Relaxed point defects in CuNbO3 (C2/m)

Each is one defect in a periodic cell, named by the atoms that it adds and removes. Nearby atoms may have rearranged, and its site needn't be the most stable one. Unless it was free, the lattice is the bulk crystal's, which may come from another functional.

One O vacancy (Cu16Nb16O47), relaxed in r2SCAN:
79
Lattice="-0.0277 -8.4792 -7.1727 0.0277 -8.4792 7.1727 -9.3936 0 21.4037" pbc="T T T"
O -1.245 -8.479 -3.383
O -3.052 -8.479 0.4
Cu -1.26 -14.129 0.602
Cu -1.32 -11.275 0.636
Cu -1.32 -5.683 0.636
Cu -1.26 -2.83 0.602
O -0.868 -15.485 1.755
O -0.968 -9.927 1.805
O -0.968 -7.031 1.805
O -0.868 -1.473 1.755
Nb -2.453 -8.479 2.227
O -3.583 -9.882 2.844
O -3.583 -7.077 2.844
O -1.274 -8.479 3.866
O -1.119 -14.152 4.336
O -1.208 -11.335 4.329
O -1.208 -5.623 4.329
O -1.119 -2.807 4.336
Nb -2.281 -12.797 4.916
Nb -2.281 -4.161 4.916
O -3.799 -11.315 5.361
O -3.799 -5.644 5.361
Cu -3.393 -9.909 6.462
Cu -3.393 -7.05 6.462
O -1.714 -12.741 6.755
O -1.714 -4.217 6.755
O -2.863 -8.479 7.464
Cu -6.077 -9.655 7.632
Cu -6.077 -7.303 7.632
O -5.702 -11.141 8.883
O -5.702 -5.817 8.883
Nb -2.335 -8.479 9.311
O -3.48 -9.876 9.9
O -3.48 -7.083 9.9
O -3.455 -12.703 10.451
O -3.455 -4.255 10.451
Nb -4.731 -11.034 10.756
Nb -4.731 -5.925 10.756
Nb -4.75 -14.337 10.87
Nb -4.75 -2.621 10.87
O -5.938 -12.669 10.99
O -5.938 -4.289 10.99
O -5.935 -9.823 11.475
O -5.935 -7.136 11.475
Nb -7.176 -8.479 12.242
O -3.752 -11.206 12.463
O -3.752 -5.753 12.463
Cu -3.422 -9.884 13.667
Cu -3.422 -7.075 13.667
O -6.421 -8.479 13.984
O -7.678 -12.77 14.528
O -7.678 -4.188 14.528
Cu -5.888 -9.912 14.994
Cu -5.888 -7.046 14.994
O -5.591 -11.315 16.124
O -5.591 -5.644 16.124
Nb -6.912 -12.786 16.266
Nb -6.912 -4.173 16.266
O -8.205 -14.074 17.045
O -8.132 -11.382 17.045
O -8.132 -5.577 17.045
O -8.205 -2.885 17.045
O -8.132 -8.479 17.455
Nb -9.293 -10.091 17.661
Nb -9.293 -6.867 17.661
O -5.903 -9.841 18.802
O -5.903 -7.117 18.802
O -8.497 -15.513 19.602
O -8.455 -9.822 19.614
O -8.455 -7.137 19.614
O -8.497 -1.445 19.602
Nb -7.045 -8.479 19.654
Cu -8.198 -14.105 20.716
Cu -8.198 -2.854 20.716
Cu -8.112 -11.155 20.781
Cu -8.112 -5.803 20.781
O -8.173 -8.479 24.704
Nb -9.376 -10.129 24.902
Nb -9.376 -6.829 24.902
